Relaxed structures from a DFT study of interstitial F at the threading edge (a-type) dislocation in GaN (P63mc)

They can include metastable forms and reference structures, such as a clean host or a free molecule. Learned potentials proposed many of the starting structures, and made any amorphous part.

The defect in the dipole's cell (FGa340N340, charge +3), relaxed in r2SCAN:
681
Lattice="27.1054 0 -0.0001 1.511 27.6512 -0.0001 0 0 10.3674" pbc="T T T"
Ga 26.246 1.75 0
Ga 12.821 1.765 -0.001
Ga 2.556 1.927 0.001
Ga 9.426 1.939 0.001
Ga 5.995 2.099 0.002
Ga 4.134 4.701 0.014
Ga 7.854 4.719 0.015
Ga 1.943 7.346 0.004
Ga 10.046 7.397 0.004
Ga 4.792 7.805 0.005
Ga 7.203 7.825 0.006
Ga 27.194 10.043 0.002
Ga 11.897 10.131 0.001
Ga 3 10.394 0.005
Ga 8.983 10.437 0.005
Ga 5.99 10.636 0.007
Ga 10.532 13.132 -0.001
Ga 4.446 13.293 0.004
Ga 7.521 13.314 0.004
Ga 2.892 15.986 0
Ga 9.052 16.028 0
Ga 5.97 16.072 0.001
Ga 25.334 18.48 0
Ga 1.272 18.689 0
Ga 4.378 18.805 -0.001
Ga 18.84 21.105 0.013
Ga 23.218 21.129 0.012
Ga 21.03 23.699 0.017
Ga 17.521 23.897 0.004
Ga 24.549 23.917 0.004
Ga 19.345 26.493 0
Ga 22.718 26.495 0
Ga 15.94 26.661 0
Ga 26.139 26.666 0.001
Ga 2.443 26.842 -0.001
Ga 12.553 26.838 -0.001
Ga 5.834 26.986 -0.001
F 21.026 20.769 1.842
N 19.523 7.006 1.949
N 17.975 9.811 1.941
N 21.079 9.773 1.94
N 24.176 9.853 1.941
N 14.901 9.951 1.943
N 27.219 10.049 1.944
N 11.87 10.141 1.946
N 3.038 10.378 1.933
N 8.94 10.421 1.933
N 5.988 10.661 1.92
N 19.526 12.553 1.932
N 22.575 12.574 1.932
N 16.503 12.702 1.936
N 25.583 12.772 1.936
N 13.507 12.912 1.941
N 1.436 13.067 1.937
N 10.533 13.137 1.938
N 4.436 13.301 1.934
N 7.527 13.322 1.934
N 21.037 15.281 1.918
N 18.051 15.423 1.926
N 24.018 15.466 1.926
N 15.085 15.681 1.94
N 26.971 15.781 1.938
N 12.089 15.88 1.939
N 2.883 15.994 1.938
N 9.06 16.036 1.938
N 5.97 16.075 1.939
N 19.597 18.096 1.909
N 22.462 18.116 1.91
N 16.695 18.436 1.94
N 25.361 18.494 1.94
N 13.684 18.621 1.941
N 1.284 18.698 1.941
N 4.383 18.805 1.942
N 7.511 18.825 1.942
N 10.624 18.76 1.942
N 18.52 21.144 1.949
N 23.533 21.168 1.949
N 15.448 21.314 1.939
N 26.622 21.358 1.939
N 2.692 21.49 1.947
N 9.111 21.541 1.948
N 12.302 21.452 1.947
N 5.902 21.555 1.948
N 19.521 1.531 1.962
N 16.191 1.588 1.963
N 22.858 1.575 1.963
N 12.816 1.746 1.964
N 26.252 1.726 1.964
N 2.562 1.91 1.968
N 9.419 1.926 1.968
N 5.995 2.086 1.978
N 17.88 4.277 1.957
N 21.165 4.263 1.957
N 24.475 4.334 1.959
N 14.583 4.37 1.96
N 0.736 4.492 1.966
N 11.237 4.534 1.966
N 4.173 4.707 1.983
N 7.812 4.727 1.984
N 22.738 7.027 1.95
N 16.317 7.072 1.951
N 25.966 7.141 1.953
N 13.109 7.21 1.954
N 2.112 7.357 1.959
N 9.871 7.409 1.96
N 5.209 7.8 1.95
N 6.784 7.812 1.951
N 21.031 23.648 1.992
N 17.508 23.883 1.969
N 24.561 23.899 1.969
N 14.131 24.068 1.959
N 27.961 24.088 1.959
N 4.201 24.227 1.957
N 10.806 24.214 1.957
N 7.507 24.271 1.957
N 19.349 26.461 1.971
N 22.715 26.462 1.971
N 15.939 26.637 1.965
N 26.141 26.636 1.964
N 2.445 26.816 1.962
N 12.552 26.817 1.962
N 5.832 26.968 1.965
N 9.179 26.969 1.965
Ga 17.85 0.674 2.59
Ga 21.191 0.673 2.59
Ga 14.474 0.825 2.591
Ga 24.582 0.822 2.592
Ga 0.885 0.996 2.594
Ga 11.088 1 2.593
Ga 4.306 1.162 2.594
Ga 7.683 1.163 2.594
Ga 16.219 3.435 2.59
Ga 19.519 3.379 2.589
Ga 22.827 3.42 2.59
Ga 12.887 3.581 2.593
Ga 26.179 3.558 2.593
Ga 2.475 3.737 2.602
Ga 9.506 3.755 2.601
Ga 5.995 3.947 2.609
Ga 17.907 6.119 2.588
Ga 21.134 6.103 2.588
Ga 14.686 6.212 2.589
Ga 24.372 6.17 2.59
Ga 0.523 6.32 2.59
Ga 11.454 6.367 2.589
Ga 3.803 6.505 2.604
Ga 8.19 6.528 2.604
Ga 19.519 8.842 2.589
Ga 16.401 8.912 2.59
Ga 22.65 8.862 2.59
Ga 25.756 8.975 2.594
Ga 13.325 9.054 2.593
Ga 1.696 9.185 2.602
Ga 10.297 9.246 2.601
Ga 4.606 9.578 2.6
Ga 7.385 9.597 2.6
Ga 17.978 11.64 2.589
Ga 21.057 11.598 2.589
Ga 24.132 11.682 2.591
Ga 14.945 11.795 2.589
Ga 27.15 11.896 2.592
Ga 11.949 11.999 2.592
Ga 3.004 12.214 2.595
Ga 8.978 12.259 2.595
Ga 5.988 12.436 2.599
Ga 19.509 14.36 2.589
Ga 22.576 14.382 2.59
Ga 16.496 14.531 2.587
Ga 25.584 14.601 2.587
Ga 13.524 14.763 2.588
Ga 1.437 14.905 2.59
Ga 10.532 14.977 2.59
Ga 4.446 15.116 2.594
Ga 7.51 15.138 2.594
Ga 21.036 17.049 2.593
Ga 18.041 17.224 2.58
Ga 24.028 17.266 2.58
Ga 15.121 17.526 2.588
Ga 26.945 17.617 2.59
Ga 12.112 17.72 2.588
Ga 2.864 17.821 2.59
Ga 5.954 17.902 2.59
Ga 9.053 17.865 2.589
Ga 19.622 19.811 2.641
Ga 22.439 19.83 2.643
Ga 16.893 20.272 2.586
Ga 25.169 20.326 2.587
Ga 1.145 20.524 2.586
Ga 13.829 20.455 2.584
Ga 4.316 20.635 2.586
Ga 10.683 20.592 2.585
Ga 7.505 20.656 2.586
Ga 19.148 22.919 2.594
Ga 22.916 22.939 2.594
Ga 15.751 23.13 2.584
Ga 26.328 23.17 2.585
Ga 2.567 23.317 2.585
Ga 12.429 23.283 2.584
Ga 5.866 23.387 2.586
Ga 9.144 23.374 2.586
Ga 21.031 25.551 2.591
Ga 17.599 25.722 2.59
Ga 24.471 25.735 2.59
Ga 14.204 25.9 2.59
Ga 27.886 25.916 2.59
Ga 4.167 26.062 2.589
Ga 7.506 26.109 2.589
Ga 10.838 26.051 2.589
N 17.908 6.126 4.542
N 21.131 6.112 4.542
N 14.699 6.215 4.542
N 24.359 6.18 4.542
N 0.471 6.32 4.542
N 11.509 6.361 4.542
N 3.638 6.5 4.54
N 8.358 6.521 4.54
N 19.516 8.84 4.534
N 16.398 8.903 4.534
N 22.649 8.859 4.534
N 13.33 9.037 4.535
N 25.753 8.964 4.534
N 1.684 9.162 4.539
N 10.312 9.219 4.54
N 4.567 9.554 4.515
N 7.428 9.573 4.516
N 17.967 11.627 4.528
N 21.058 11.59 4.528
N 24.146 11.668 4.529
N 14.933 11.778 4.531
N 27.167 11.876 4.533
N 11.934 11.972 4.535
N 3.014 12.191 4.527
N 8.97 12.235 4.527
N 5.989 12.396 4.518
N 19.5 14.345 4.519
N 22.59 14.366 4.52
N 16.492 14.523 4.525
N 25.594 14.593 4.526
N 13.513 14.741 4.532
N 1.449 14.886 4.529
N 10.519 14.956 4.531
N 4.453 15.093 4.527
N 7.501 15.114 4.528
N 21.039 17.01 4.503
N 18.084 17.243 4.509
N 23.991 17.287 4.509
N 15.146 17.513 4.533
N 26.923 17.607 4.532
N 12.118 17.706 4.534
N 2.856 17.81 4.533
N 5.949 17.891 4.533
N 9.049 17.852 4.534
N 20.244 19.855 4.486
N 21.817 19.866 4.488
N 17.127 20.243 4.541
N 24.941 20.298 4.541
N 13.901 20.448 4.544
N 28.181 20.521 4.543
N 4.295 20.637 4.541
N 10.702 20.591 4.542
N 7.503 20.658 4.541
N 2.556 23.333 4.549
N 12.438 23.294 4.549
N 5.862 23.403 4.547
N 9.145 23.388 4.547
N 17.845 0.697 4.558
N 21.196 0.698 4.558
N 14.469 0.852 4.555
N 24.586 0.854 4.555
N 0.891 1.034 4.558
N 11.081 1.033 4.558
N 4.314 1.206 4.564
N 7.675 1.205 4.564
N 19.519 3.396 4.55
N 22.831 3.442 4.551
N 16.214 3.454 4.551
N 12.883 3.604 4.553
N 26.183 3.586 4.553
N 2.482 3.774 4.566
N 9.5 3.789 4.566
N 5.995 4.026 4.584
N 19.206 22.935 4.565
N 22.861 22.956 4.565
N 15.781 23.128 4.554
N 26.299 23.171 4.554
N 21.031 25.578 4.569
N 17.603 25.741 4.558
N 24.468 25.758 4.558
N 14.206 25.922 4.555
N 27.884 25.943 4.554
N 4.17 26.093 4.555
N 7.505 26.136 4.554
N 10.833 26.079 4.555
Ga 16.189 1.612 5.182
Ga 19.52 1.554 5.181
Ga 22.858 1.602 5.182
Ga 12.821 1.765 5.183
Ga 26.246 1.75 5.183
Ga 2.556 1.927 5.185
Ga 9.426 1.939 5.185
Ga 5.995 2.099 5.186
Ga 17.882 4.291 5.179
Ga 21.161 4.278 5.179
Ga 24.463 4.349 5.18
Ga 14.593 4.382 5.179
Ga 0.709 4.496 5.183
Ga 11.264 4.533 5.182
Ga 4.134 4.701 5.198
Ga 7.854 4.719 5.198
Ga 19.521 7.01 5.178
Ga 22.721 7.031 5.178
Ga 16.332 7.072 5.177
Ga 25.913 7.141 5.179
Ga 13.164 7.207 5.178
Ga 1.943 7.346 5.188
Ga 10.046 7.397 5.187
Ga 4.792 7.805 5.189
Ga 7.203 7.825 5.189
Ga 17.972 9.802 5.18
Ga 21.074 9.767 5.18
Ga 24.167 9.845 5.182
Ga 14.91 9.941 5.18
Ga 27.194 10.043 5.185
Ga 11.897 10.131 5.184
Ga 3 10.394 5.189
Ga 8.983 10.437 5.189
Ga 5.99 10.636 5.191
Ga 19.518 12.534 5.182
Ga 22.581 12.556 5.183
Ga 16.495 12.688 5.179
Ga 25.589 12.761 5.181
Ga 13.502 12.895 5.18
Ga 1.441 13.063 5.183
Ga 10.532 13.132 5.183
Ga 4.446 13.293 5.188
Ga 7.521 13.314 5.188
Ga 21.038 15.24 5.189
Ga 18.049 15.413 5.182
Ga 24.022 15.458 5.183
Ga 15.077 15.66 5.181
Ga 26.982 15.767 5.182
Ga 12.082 15.866 5.182
Ga 2.892 15.986 5.184
Ga 9.051 16.028 5.184
Ga 5.97 16.072 5.185
Ga 19.641 18.068 5.2
Ga 22.421 18.087 5.201
Ga 16.725 18.41 5.189
Ga 25.335 18.473 5.19
Ga 13.698 18.605 5.183
Ga 1.272 18.688 5.185
Ga 4.378 18.804 5.183
Ga 7.508 18.824 5.182
Ga 10.625 18.752 5.183
Ga 18.814 21.137 5.199
Ga 23.246 21.162 5.2
Ga 15.56 21.292 5.186
Ga 26.514 21.342 5.187
Ga 2.659 21.494 5.182
Ga 9.118 21.546 5.18
Ga 12.335 21.451 5.181
Ga 5.894 21.562 5.181
Ga 21.031 23.705 5.195
Ga 17.518 23.904 5.19
Ga 24.552 23.925 5.191
Ga 14.139 24.08 5.182
Ga 27.953 24.106 5.183
Ga 4.198 24.244 5.181
Ga 10.808 24.227 5.181
Ga 7.507 24.284 5.181
Ga 19.345 26.495 5.184
Ga 22.718 26.497 5.184
Ga 15.939 26.663 5.185
Ga 26.14 26.668 5.185
Ga 2.443 26.842 5.183
Ga 12.553 26.837 5.183
Ga 5.834 26.986 5.183
Ga 9.177 26.984 5.183
N 19.521 1.53 7.146
N 16.191 1.587 7.147
N 22.857 1.574 7.147
N 12.816 1.745 7.148
N 26.251 1.725 7.147
N 17.88 4.277 7.14
N 21.165 4.263 7.14
N 24.475 4.333 7.143
N 14.583 4.37 7.143
N 0.735 4.492 7.15
N 19.524 7.006 7.133
N 22.738 7.027 7.134
N 16.317 7.072 7.134
N 25.966 7.141 7.137
N 13.109 7.21 7.138
N 2.112 7.356 7.143
N 9.872 7.409 7.144
N 5.209 7.8 7.134
N 6.784 7.812 7.135
N 17.975 9.812 7.125
N 21.079 9.775 7.124
N 24.176 9.854 7.125
N 14.9 9.951 7.127
N 27.219 10.049 7.128
N 11.87 10.141 7.13
N 3.038 10.378 7.116
N 8.94 10.421 7.116
N 5.988 10.661 7.104
N 19.526 12.556 7.116
N 22.575 12.577 7.116
N 16.502 12.702 7.12
N 25.584 12.772 7.12
N 13.507 12.913 7.125
N 1.436 13.068 7.121
N 10.533 13.137 7.121
N 4.437 13.301 7.118
N 7.528 13.322 7.118
N 21.037 15.29 7.106
N 18.049 15.429 7.114
N 24.021 15.472 7.114
N 15.084 15.682 7.124
N 26.972 15.782 7.122
N 12.089 15.88 7.123
N 2.883 15.995 7.122
N 9.06 16.037 7.122
N 5.97 16.075 7.123
N 19.575 18.111 7.097
N 22.485 18.128 7.097
N 16.694 18.436 7.124
N 25.363 18.495 7.123
N 13.686 18.62 7.124
N 1.283 18.697 7.124
N 4.382 18.805 7.126
N 7.511 18.825 7.126
N 10.625 18.76 7.125
N 18.587 21.149 7.115
N 23.465 21.171 7.116
N 15.49 21.299 7.133
N 26.58 21.343 7.133
N 12.315 21.449 7.132
N 2.679 21.486 7.132
N 9.114 21.54 7.133
N 5.899 21.554 7.133
N 14.136 24.063 7.142
N 27.956 24.082 7.142
N 4.199 24.225 7.141
N 10.809 24.212 7.141
N 7.507 24.27 7.141
N 15.94 26.636 7.148
N 26.14 26.635 7.148
N 2.443 26.814 7.146
N 12.554 26.815 7.146
N 5.831 26.967 7.149
N 9.18 26.968 7.149
N 2.562 1.909 7.152
N 9.42 1.925 7.152
N 5.995 2.085 7.162
N 11.237 4.533 7.15
N 4.173 4.706 7.167
N 7.812 4.726 7.168
N 21.031 23.634 7.171
N 17.515 23.882 7.155
N 24.555 23.897 7.155
N 19.35 26.459 7.155
N 22.714 26.459 7.155
Ga 19.914 19.938 7.683
Ga 22.142 19.955 7.682
Ga 17.851 0.673 7.774
Ga 21.191 0.672 7.774
Ga 14.475 0.824 7.775
Ga 24.581 0.821 7.776
Ga 0.884 0.995 7.778
Ga 11.089 0.998 7.777
Ga 4.306 1.161 7.777
Ga 7.683 1.163 7.777
Ga 16.219 3.435 7.774
Ga 19.519 3.378 7.773
Ga 22.827 3.419 7.774
Ga 12.887 3.581 7.776
Ga 26.179 3.557 7.777
Ga 2.475 3.736 7.785
Ga 9.506 3.755 7.785
Ga 5.995 3.947 7.792
Ga 17.908 6.119 7.772
Ga 21.134 6.103 7.772
Ga 14.686 6.212 7.773
Ga 24.372 6.171 7.773
Ga 0.523 6.32 7.774
Ga 11.454 6.366 7.773
Ga 3.803 6.504 7.788
Ga 8.19 6.527 7.787
Ga 19.519 8.843 7.773
Ga 16.401 8.912 7.774
Ga 22.65 8.863 7.774
Ga 25.756 8.976 7.777
Ga 13.325 9.054 7.777
Ga 1.696 9.185 7.785
Ga 10.297 9.246 7.785
Ga 4.606 9.578 7.784
Ga 7.385 9.597 7.784
Ga 17.978 11.642 7.773
Ga 21.057 11.601 7.773
Ga 24.131 11.685 7.774
Ga 14.946 11.796 7.773
Ga 27.15 11.896 7.776
Ga 11.949 11.999 7.775
Ga 3.004 12.214 7.779
Ga 8.978 12.259 7.779
Ga 5.989 12.437 7.783
Ga 19.51 14.369 7.772
Ga 22.576 14.39 7.772
Ga 16.497 14.534 7.77
Ga 25.583 14.604 7.771
Ga 13.524 14.764 7.771
Ga 1.437 14.905 7.774
Ga 10.532 14.977 7.774
Ga 4.446 15.116 7.778
Ga 7.51 15.138 7.778
Ga 21.036 17.082 7.762
Ga 18.052 17.243 7.771
Ga 24.018 17.286 7.772
Ga 15.125 17.528 7.772
Ga 26.941 17.62 7.774
Ga 12.114 17.721 7.772
Ga 2.862 17.822 7.774
Ga 5.953 17.902 7.774
Ga 9.054 17.865 7.773
Ga 16.974 20.26 7.773
Ga 25.089 20.312 7.774
Ga 1.122 20.522 7.768
Ga 13.852 20.453 7.766
Ga 4.31 20.635 7.769
Ga 10.69 20.592 7.768
Ga 7.505 20.656 7.77
Ga 19.159 22.917 7.786
Ga 22.905 22.936 7.786
Ga 15.759 23.123 7.768
Ga 26.319 23.162 7.769
Ga 2.563 23.315 7.769
Ga 12.432 23.28 7.769
Ga 5.865 23.387 7.77
Ga 9.145 23.373 7.77
Ga 21.031 25.547 7.775
Ga 17.599 25.72 7.775
Ga 24.471 25.733 7.776
Ga 14.207 25.896 7.773
Ga 27.884 25.913 7.774
Ga 10.838 26.05 7.773
Ga 4.166 26.061 7.773
Ga 7.506 26.108 7.773
N 17.845 0.696 9.741
N 21.196 0.697 9.741
N 14.469 0.851 9.739
N 24.586 0.853 9.739
N 0.891 1.034 9.741
N 11.081 1.033 9.741
N 4.314 1.206 9.748
N 7.675 1.205 9.748
N 19.519 3.396 9.734
N 22.831 3.442 9.734
N 16.214 3.454 9.734
N 12.883 3.604 9.737
N 26.183 3.586 9.737
N 2.482 3.774 9.749
N 9.5 3.789 9.749
N 17.908 6.126 9.725
N 21.131 6.112 9.725
N 14.699 6.215 9.726
N 24.359 6.18 9.726
N 0.471 6.319 9.726
N 11.509 6.361 9.726
N 3.638 6.5 9.724
N 8.358 6.521 9.724
N 19.516 8.839 9.717
N 16.398 8.903 9.717
N 22.649 8.859 9.717
N 13.33 9.037 9.719
N 25.753 8.964 9.718
N 1.684 9.162 9.723
N 10.312 9.219 9.723
N 4.567 9.554 9.699
N 7.428 9.573 9.699
N 17.966 11.627 9.711
N 21.058 11.589 9.711
N 24.146 11.668 9.712
N 14.933 11.778 9.715
N 27.167 11.875 9.717
N 11.934 11.972 9.719
N 3.014 12.191 9.711
N 8.97 12.235 9.711
N 5.989 12.396 9.702
N 19.5 14.343 9.703
N 22.59 14.364 9.703
N 16.491 14.523 9.709
N 25.594 14.592 9.71
N 13.514 14.741 9.716
N 1.449 14.886 9.713
N 10.519 14.956 9.715
N 4.453 15.093 9.711
N 7.501 15.114 9.712
N 21.039 17.009 9.682
N 18.084 17.244 9.703
N 23.991 17.287 9.704
N 15.146 17.513 9.718
N 26.924 17.608 9.717
N 12.118 17.706 9.718
N 2.857 17.81 9.717
N 5.949 17.891 9.717
N 9.049 17.852 9.717
N 20.241 19.854 9.717
N 21.82 19.866 9.716
N 17.126 20.248 9.729
N 24.941 20.303 9.729
N 13.898 20.448 9.725
N 28.183 20.521 9.725
N 4.296 20.637 9.724
N 10.701 20.591 9.724
N 7.503 20.658 9.724
N 15.779 23.13 9.738
N 26.3 23.174 9.737
N 2.556 23.333 9.733
N 12.438 23.294 9.733
N 5.863 23.404 9.731
N 9.145 23.389 9.731
N 17.603 25.739 9.743
N 24.467 25.755 9.743
N 14.206 25.922 9.738
N 27.884 25.944 9.738
N 4.17 26.094 9.738
N 7.505 26.136 9.737
N 10.833 26.079 9.738
N 5.995 4.026 9.768
N 19.204 22.927 9.761
N 22.862 22.948 9.761
N 21.031 25.573 9.751
Ga 19.647 18.098 10.343
Ga 22.415 18.116 10.344
Ga 16.19 1.611 10.365
Ga 19.52 1.553 10.365
Ga 22.858 1.601 10.365
Ga 17.882 4.29 10.363
Ga 21.161 4.278 10.363
Ga 24.463 4.349 10.363
Ga 14.593 4.381 10.363
Ga 0.709 4.496 10.366
Ga 11.264 4.533 10.365
Ga 19.521 7.009 10.361
Ga 22.721 7.031 10.362
Ga 16.332 7.072 10.361
Ga 25.913 7.141 10.363
Ga 13.164 7.207 10.361
Ga 17.972 9.801 10.363
Ga 21.074 9.766 10.363
Ga 24.167 9.845 10.365
Ga 14.91 9.941 10.364
Ga 19.518 12.534 10.364
Ga 22.58 12.556 10.365
Ga 16.495 12.688 10.362
Ga 25.589 12.761 10.364
Ga 13.502 12.895 10.364
Ga 1.441 13.063 10.366
Ga 21.038 15.246 10.362
Ga 18.051 15.414 10.359
Ga 24.02 15.459 10.36
Ga 15.077 15.661 10.363
Ga 26.981 15.768 10.365
Ga 12.082 15.866 10.365
Ga 16.725 18.417 10.365
Ga 13.698 18.606 10.365
Ga 7.508 18.824 10.366
Ga 10.625 18.753 10.366
Ga 15.561 21.292 10.355
Ga 26.513 21.341 10.356
Ga 2.66 21.494 10.362
Ga 9.117 21.546 10.363
Ga 12.334 21.451 10.362
Ga 5.894 21.562 10.363
Ga 14.139 24.08 10.365
Ga 27.952 24.106 10.366
Ga 4.198 24.244 10.364
Ga 10.808 24.227 10.364
Ga 7.507 24.284 10.364
Ga 9.177 26.985 10.366
